Relaxed structures: Aea2 Si2CN4(100) on Pna21 BeSiN2(010)

2 cells of Si2CN4(100) on 3 of BeSiN2(010), with [001] along [100]; the film is strained by +2.8% and +0.6% in the plane and −1.0% along its normal. The learned potential PET-MAD placed the film on the substrate, for up to three pairs of terminations. DFT then relaxed up to 6 Å on each side of the interface, with the rest of the substrate held and the rest of the film rigid, and the same atoms of each slab alone.

The interface (36 Be, 14 C, 128 N and 64 Si atoms), relaxed in r2SCAN+rVV10:
242
Lattice="0 4.9695 0 -14.0166 0 0 0 0 48" pbc="T T F"
N -11.029 2.101 6.605
N -6.357 2.101 6.605
N -1.684 2.101 6.605
N -13.398 0.455 6.669
N -8.725 0.455 6.669
N -4.053 0.455 6.669
Be -9.466 1.942 6.814
Be -4.794 1.942 6.814
Be -0.122 1.942 6.814
Si -11.762 0.672 6.858
Si -7.089 0.672 6.858
Si -2.417 0.672 6.858
N -13.445 2.904 8.05
Be -11.666 2.931 7.959
N -8.773 2.904 8.05
Be -6.993 2.931 7.959
N -4.101 2.904 8.05
Be -2.321 2.931 7.959
Si -14.007 4.538 8.012
Si -9.334 4.538 8.012
Si -4.662 4.538 8.012
N -11.081 4.565 8.001
N -6.409 4.565 8.001
N -1.736 4.565 8.001
N -13.457 0.411 9.46
Be -11.682 0.413 9.518
N -8.784 0.411 9.46
Be -7.01 0.413 9.518
N -4.112 0.411 9.46
Be -2.338 0.413 9.518
Si -14.013 2.058 9.484
N -11.086 2.089 9.497
Si -9.341 2.058 9.484
N -6.414 2.089 9.497
Si -4.669 2.058 9.484
N -1.741 2.089 9.497
N -13.423 2.878 10.891
Si -11.678 2.907 10.906
N -8.751 2.878 10.891
Si -7.006 2.907 10.906
N -4.079 2.878 10.891
Si -2.333 2.907 10.906
N -11.116 4.547 10.923
N -6.444 4.547 10.923
N -1.772 4.547 10.923
Be -14.015 4.559 10.907
Be -9.343 4.559 10.907
Be -4.671 4.559 10.907
Si -11.678 0.422 12.34
Si -7.006 0.422 12.34
Si -2.333 0.422 12.34
Be -14.015 2.075 12.338
N -11.116 2.062 12.322
Be -9.343 2.075 12.338
N -6.444 2.062 12.322
Be -4.671 2.075 12.338
N -1.772 2.062 12.322
N -13.426 0.394 12.357
N -8.754 0.394 12.357
N -4.082 0.394 12.357
N -13.452 2.907 13.793
Be -11.679 2.895 13.776
N -8.78 2.907 13.793
Be -7.007 2.895 13.776
N -4.108 2.907 13.793
Be -2.335 2.895 13.776
Si -14.014 4.548 13.775
Si -9.342 4.548 13.775
Si -4.669 4.548 13.775
N -11.09 4.576 13.758
N -6.418 4.576 13.758
N -1.746 4.576 13.758
N -13.452 0.422 15.191
Be -11.679 0.41 15.208
N -8.78 0.422 15.191
Be -7.007 0.41 15.208
N -4.108 0.422 15.191
Be -2.335 0.41 15.208
Si -14.014 2.063 15.209
N -11.09 2.091 15.226
Si -9.342 2.063 15.209
N -6.418 2.091 15.226
Si -4.669 2.063 15.209
N -1.746 2.091 15.226
N -13.426 2.878 16.627
Si -11.678 2.907 16.644
N -8.754 2.878 16.627
Si -7.006 2.907 16.644
N -4.082 2.878 16.627
Si -2.333 2.907 16.644
Be -14.015 4.559 16.645
Be -9.343 4.559 16.645
Be -4.671 4.559 16.645
N -11.116 4.547 16.662
N -6.444 4.547 16.662
N -1.772 4.547 16.662
N -13.42 0.405 18.071
Si -11.674 0.424 18.083
N -8.755 0.39 18.099
Si -7.005 0.416 18.077
N -4.088 0.389 18.109
Si -2.337 0.424 18.075
N -11.111 2.065 18.067
Be -9.346 2.069 18.078
N -6.441 2.059 18.061
Be -4.666 2.066 18.092
N -1.778 2.065 18.059
Be 0.001 2.079 18.063
N -13.452 2.913 19.481
Be -11.69 2.903 19.519
N -8.786 2.889 19.527
Be -7.008 2.895 19.467
Be -2.327 2.91 19.508
Si -9.342 4.538 19.518
Si -4.673 4.544 19.539
Si -14.014 4.556 19.476
N -11.09 4.579 19.515
N -6.424 4.563 19.482
N -1.741 4.578 19.467
N -4.105 2.901 19.578
N -13.416 0.457 20.886
Si -14 2.086 20.924
Be -11.686 0.432 20.98
N -8.795 0.411 20.95
Be -7.013 0.418 20.99
N -4.102 0.408 20.962
Be -2.315 0.434 20.995
Si -9.353 2.049 20.969
N -6.398 2.048 20.981
Si -4.652 2.029 20.987
N -11.093 2.093 21.02
N -1.73 2.08 20.959
Si -7.113 3.131 22.083
Be -0.124 4.473 22.075
N -13.436 2.997 22.241
N -8.738 2.912 22.312
Si -2.23 3.07 22.268
N -6.405 4.558 22.315
N -1.674 4.609 22.271
N -3.994 2.814 22.403
Si -11.756 2.929 22.393
Be -9.346 4.474 22.351
Be -4.782 4.611 22.406
N -11.106 4.552 22.486
N -11.486 2.068 23.918
Si -10.967 0.418 23.989
N -9.204 0.267 24.067
N -2.185 2.614 24.115
Si -3.977 3.08 24.134
N -4.353 4.714 24.058
C -8.098 0.383 24.615
C -1.077 2.681 24.695
N -7.008 0.444 25.103
Si -5.251 0.505 25.23
N -14.003 2.71 25.162
Si -12.244 2.88 25.225
N -4.85 2.203 25.331
N -11.821 4.572 25.293
N -11.77 2.106 26.68
N -4.838 4.688 26.731
Si -12.119 0.409 26.826
Si -5.133 2.986 26.867
N -13.747 0.18 27.259
C -0.935 0.214 27.317
N -2.142 0.187 27.367
N -9.146 2.632 27.367
C -7.94 2.711 27.36
N -6.738 2.725 27.352
Si -3.759 0.467 27.839
Si -10.75 2.914 27.831
N -4.084 2.172 27.994
N -11.099 4.614 27.997
N -11.071 2.139 29.347
N -4.063 4.623 29.347
Si -10.682 0.448 29.501
Si -3.674 2.932 29.501
N -9.048 0.053 29.836
N -2.039 2.538 29.836
C -7.874 0.261 30.008
C -0.865 2.746 30.008
N -6.692 0.413 30.185
N -13.7 2.897 30.185
Si -5.031 0.473 30.539
Si -12.04 2.958 30.539
N -4.648 2.16 30.709
N -11.656 4.645 30.709
N -11.663 2.166 32.029
N -4.654 4.651 32.029
Si -12.031 0.477 32.196
Si -5.022 2.962 32.196
N -13.693 0.425 32.544
N -6.685 2.91 32.544
C -0.861 0.272 32.716
C -7.869 2.757 32.716
N -2.041 0.06 32.902
N -9.05 2.544 32.902
Si -3.678 0.448 33.236
Si -10.686 2.932 33.236
N -4.058 2.14 33.39
N -11.066 4.625 33.39
N -11.071 2.139 34.741
N -4.063 4.623 34.741
Si -10.682 0.448 34.895
Si -3.674 2.932 34.895
N -9.048 0.053 35.23
N -2.039 2.538 35.23
C -7.874 0.261 35.402
C -0.865 2.746 35.402
N -6.692 0.413 35.578
N -13.7 2.897 35.578
Si -5.031 0.473 35.932
Si -12.04 2.958 35.932
N -4.648 2.16 36.103
N -11.656 4.645 36.103
N -11.67 2.156 37.425
N -4.662 4.64 37.425
Si -12.067 0.468 37.583
Si -5.059 2.953 37.583
N -13.74 0.296 37.914
N -6.731 2.781 37.914
C -0.898 0.291 38.179
C -7.907 2.776 38.179
N -2.074 0.236 38.456
N -9.082 2.721 38.456
Si -3.743 0.467 38.673
Si -10.751 2.951 38.673
N -4.128 2.161 38.806
N -11.136 4.645 38.806
N -11.328 2.154 40.139
N -4.32 4.638 40.139
Si -11.03 0.445 40.401
Si -4.022 2.93 40.401
C -8.185 0.222 40.921
N -9.366 0.339 40.866
Si -5.454 0.68 40.927
C -1.177 2.707 40.921
N -2.358 2.823 40.866
Si -12.462 3.165 40.927
N -6.978 0.009 40.974
N -13.986 2.494 40.974
N -5.087 2.167 41.43
N -12.096 4.652 41.43

The strained slab of Aea2 Si2CN4(100) alone (14 C, 56 N and 28 Si atoms), relaxed in r2SCAN+rVV10:
98
Lattice="0 4.9695 0 -14.0166 0 0 0 0 30.72" pbc="T T F"
N -10.672 2.142 6.649
N -3.663 4.627 6.649
N -8.761 0 7.035
N -1.753 2.485 7.035
C -7.555 0.196 7.115
Si -10.283 0.653 7.125
C -0.547 2.681 7.115
Si -3.275 3.138 7.125
N -6.371 0.321 7.185
N -13.38 2.805 7.185
Si -4.72 0.426 7.679
Si -11.728 2.911 7.679
N -4.403 2.137 7.937
N -11.412 4.621 7.937
N -11.636 2.147 9.275
N -4.628 4.632 9.275
Si -12.006 0.449 9.395
Si -4.998 2.934 9.395
N -13.679 0.21 9.592
N -6.67 2.695 9.592
C -0.839 0.245 9.871
C -7.847 2.729 9.871
N -2.017 0.226 10.136
N -9.025 2.711 10.136
Si -3.678 0.451 10.484
Si -10.687 2.936 10.484
N -4.082 2.142 10.645
N -11.09 4.627 10.645
N -11.07 2.142 11.982
N -4.062 4.627 11.982
Si -10.681 0.451 12.136
Si -3.673 2.936 12.136
N -9.047 0.056 12.472
N -2.038 2.541 12.472
C -7.873 0.264 12.644
C -0.864 2.749 12.644
N -6.691 0.416 12.82
N -13.699 2.901 12.82
Si -5.03 0.477 13.174
Si -12.039 2.961 13.174
N -4.647 2.163 13.344
N -11.655 4.648 13.344
N -11.662 2.169 14.664
N -4.653 4.654 14.664
Si -12.03 0.481 14.831
Si -5.021 2.966 14.831
N -13.692 0.429 15.179
N -6.684 2.913 15.179
C -0.86 0.276 15.352
C -7.868 2.76 15.352
N -2.04 0.063 15.537
N -9.049 2.548 15.537
Si -3.677 0.451 15.872
Si -10.685 2.936 15.872
N -4.057 2.143 16.026
N -11.065 4.628 16.026
N -11.07 2.142 17.376
N -4.062 4.627 17.376
Si -10.681 0.451 17.53
Si -3.673 2.936 17.53
N -9.047 0.056 17.865
N -2.038 2.541 17.865
C -7.873 0.264 18.037
C -0.864 2.749 18.037
N -6.691 0.416 18.214
N -13.699 2.901 18.214
Si -5.03 0.477 18.568
Si -12.039 2.961 18.568
N -4.647 2.163 18.738
N -11.655 4.648 18.738
N -11.669 2.159 20.06
N -4.661 4.644 20.06
Si -12.066 0.471 20.218
Si -5.058 2.956 20.218
N -13.739 0.3 20.549
N -6.73 2.784 20.549
C -0.898 0.295 20.815
C -7.906 2.779 20.815
N -2.073 0.24 21.091
N -9.081 2.724 21.091
Si -3.742 0.47 21.308
Si -10.75 2.955 21.308
N -4.127 2.164 21.442
N -11.135 4.649 21.442
N -11.327 2.157 22.775
N -4.319 4.642 22.775
Si -11.029 0.449 23.036
Si -4.021 2.933 23.036
N -9.365 0.342 23.501
N -2.357 2.827 23.501
N -6.977 0.013 23.609
C -8.184 0.225 23.556
Si -5.453 0.684 23.562
N -13.985 2.497 23.609
C -1.175 2.71 23.556
Si -12.461 3.168 23.562
N -5.086 2.17 24.065
N -12.095 4.655 24.065

The interface (36 Be, 14 C, 128 N and 64 Si atoms), relaxed in r2SCAN+rVV10:
242
Lattice="0 4.9695 0 -14.0166 0 0 0 0 48" pbc="T T F"
N -13.432 2.895 6.609
N -8.76 2.895 6.609
N -4.087 2.895 6.609
N -11.046 4.52 6.675
N -6.373 4.52 6.675
N -1.701 4.52 6.675
Si -11.831 3.055 6.837
Si -7.159 3.055 6.837
Si -2.487 3.055 6.837
Be -9.44 4.339 6.83
Be -4.768 4.339 6.83
Be -0.096 4.339 6.83
Be -14.013 2.042 7.948
Be -9.341 2.042 7.948
Be -4.668 2.042 7.948
N -13.422 0.374 8.049
Si -11.676 0.424 8.02
N -8.75 0.374 8.049
Si -7.004 0.424 8.02
N -4.078 0.374 8.049
Si -2.332 0.424 8.02
N -11.097 2.042 7.997
N -6.425 2.042 7.997
N -1.753 2.042 7.997
N -13.448 2.905 9.501
Be -11.687 2.905 9.522
N -8.776 2.905 9.501
Be -7.014 2.905 9.522
N -4.103 2.905 9.501
Be -2.342 2.905 9.522
Si -14.013 4.543 9.491
Si -9.341 4.543 9.491
Si -4.669 4.543 9.491
N -11.092 4.585 9.466
N -6.42 4.585 9.466
N -1.748 4.585 9.466
N -13.452 0.425 10.894
Be -11.679 0.41 10.906
N -8.78 0.425 10.894
Be -7.007 0.41 10.906
N -4.108 0.425 10.894
Be -2.335 0.41 10.906
Si -14.014 2.063 10.907
N -11.09 2.091 10.924
Si -9.342 2.063 10.907
N -6.418 2.091 10.924
Si -4.669 2.063 10.907
N -1.746 2.091 10.924
N -13.426 2.878 12.325
Si -11.678 2.907 12.343
N -8.754 2.878 12.325
Si -7.006 2.907 12.343
N -4.082 2.878 12.325
Si -2.333 2.907 12.343
Be -14.015 4.559 12.344
Be -9.343 4.559 12.344
Be -4.671 4.559 12.344
N -11.116 4.547 12.36
N -6.444 4.547 12.36
N -1.772 4.547 12.36
N -13.426 0.394 13.794
Si -11.678 0.422 13.777
N -8.754 0.394 13.794
Si -7.006 0.422 13.777
N -4.082 0.394 13.794
Si -2.333 0.422 13.777
Be -14.015 2.075 13.776
N -11.116 2.062 13.759
Be -9.343 2.075 13.776
N -6.444 2.062 13.759
Be -4.671 2.075 13.776
N -1.772 2.062 13.759
N -13.452 2.907 15.23
Be -11.679 2.895 15.213
N -8.78 2.907 15.23
Be -7.007 2.895 15.213
N -4.108 2.907 15.23
Be -2.335 2.895 15.213
Si -14.014 4.548 15.212
Si -9.342 4.548 15.212
Si -4.669 4.548 15.212
N -11.09 4.576 15.195
N -6.418 4.576 15.195
N -1.746 4.576 15.195
N -13.452 0.422 16.628
Be -11.679 0.41 16.645
N -8.78 0.422 16.628
Be -7.007 0.41 16.645
N -4.108 0.422 16.628
Be -2.335 0.41 16.645
Si -14.014 2.063 16.646
Si -9.342 2.063 16.646
Si -4.669 2.063 16.646
N -11.09 2.091 16.663
N -6.418 2.091 16.663
N -1.746 2.091 16.663
N -13.422 2.886 18.059
Si -11.669 2.91 18.091
N -8.757 2.877 18.064
Si -7.009 2.904 18.074
N -4.084 2.874 18.076
Si -2.335 2.911 18.081
N -6.436 4.541 18.082
Be -14.014 4.564 18.074
N -11.115 4.552 18.103
Be -9.345 4.556 18.08
Be -4.673 4.552 18.089
N -1.777 4.553 18.097
N -13.43 0.406 19.499
Si -11.674 0.429 19.526
N -8.756 0.376 19.509
Si -7.007 0.418 19.485
Si -2.329 0.434 19.514
N -11.113 2.071 19.517
Be -9.342 2.06 19.513
N -6.444 2.055 19.468
Be -4.689 2.062 19.529
N -1.767 2.074 19.485
Be 0 2.073 19.456
N -4.08 0.388 19.576
N -6.415 4.559 20.913
N -1.739 4.59 20.939
Be -11.65 2.926 21.01
N -8.787 2.903 20.976
Be -7.025 2.884 20.975
N -4.113 2.897 21.035
Be -2.354 2.936 21.024
N -13.396 2.975 20.97
Si -9.338 4.54 20.959
Si -4.683 4.51 20.973
Si -14.001 4.587 20.952
N -11.084 4.593 20.955
Be -7.117 0.595 22.088
Si -0.155 1.971 22.09
N -8.71 0.409 22.3
N -13.407 0.517 22.27
Be -2.283 0.563 22.263
Si -9.301 1.971 22.337
N -6.486 2.036 22.285
N -1.751 2.104 22.312
Be -11.722 0.423 22.419
N -4.081 0.396 22.402
Si -4.844 2.046 22.371
N -11.042 2.115 22.476
N -11.479 4.571 23.912
N -9.131 2.719 24.003
Si -11.038 2.964 23.98
Si -3.863 0.548 24.144
N -4.343 2.22 24.05
N -2.195 0.113 24.217
C -8.023 2.842 24.578
C -1.076 0.209 24.735
N -6.967 2.913 25.116
N -13.985 0.27 25.175
Si -12.224 0.4 25.189
N -11.801 2.101 25.292
Si -5.213 3.011 25.258
N -4.818 4.694 25.329
N -4.776 2.204 26.717
N -11.751 4.614 26.679
Si -12.085 2.917 26.818
Si -5.1 0.505 26.869
N -6.707 0.256 27.336
N -13.71 2.689 27.279
C -0.895 2.712 27.325
N -9.115 0.172 27.373
C -7.912 0.247 27.356
N -2.104 2.674 27.366
Si -10.736 0.444 27.823
Si -3.706 2.962 27.843
N -11.065 2.146 27.993
N -4.053 4.663 27.993
N -4.032 2.151 29.344
N -11.04 4.636 29.344
Si -3.643 0.46 29.498
Si -10.651 2.945 29.498
N -2.009 0.065 29.834
N -9.017 2.55 29.834
C -0.834 0.273 30.005
C -7.843 2.758 30.005
N -13.669 0.425 30.182
N -6.661 2.91 30.182
Si -12.009 0.486 30.536
Si -5.001 2.97 30.536
N -11.625 2.172 30.706
N -4.617 4.657 30.706
N -4.624 2.178 32.026
N -11.632 4.663 32.026
Si -4.992 0.49 32.192
Si -12 2.975 32.192
N -6.654 0.438 32.541
N -13.662 2.922 32.541
C -7.838 0.284 32.713
C -0.83 2.769 32.713
N -9.019 0.072 32.899
N -2.011 2.557 32.899
Si -10.655 0.46 33.233
Si -3.647 2.945 33.233
N -11.036 2.152 33.387
N -4.027 4.637 33.387
N -4.032 2.151 34.737
N -11.04 4.636 34.737
Si -3.643 0.46 34.892
Si -10.651 2.945 34.892
N -2.009 0.065 35.227
N -9.017 2.55 35.227
C -0.834 0.273 35.399
C -7.843 2.758 35.399
N -13.669 0.425 35.575
N -6.661 2.91 35.575
Si -12.009 0.486 35.929
Si -5.001 2.97 35.929
N -11.625 2.172 36.1
N -4.617 4.657 36.1
N -4.631 2.168 37.422
N -11.639 4.653 37.422
Si -5.028 0.48 37.58
Si -12.036 2.965 37.58
N -6.701 0.309 37.911
N -13.709 2.793 37.911
C -7.876 0.304 38.176
C -0.868 2.788 38.176
N -9.051 0.249 38.453
N -2.043 2.733 38.453
Si -10.721 0.479 38.67
Si -3.712 2.964 38.67
N -11.106 2.173 38.803
N -4.097 4.658 38.803
N -4.289 2.166 40.136
N -11.297 4.651 40.136
Si -3.991 0.458 40.398
Si -10.999 2.942 40.398
C -1.146 0.234 40.918
N -2.327 0.351 40.863
Si -12.431 0.693 40.924
C -8.154 2.719 40.918
N -9.336 2.836 40.863
Si -5.423 3.178 40.924
N -13.955 0.022 40.971
N -6.947 2.506 40.971
N -12.065 2.179 41.427
N -5.057 4.664 41.427
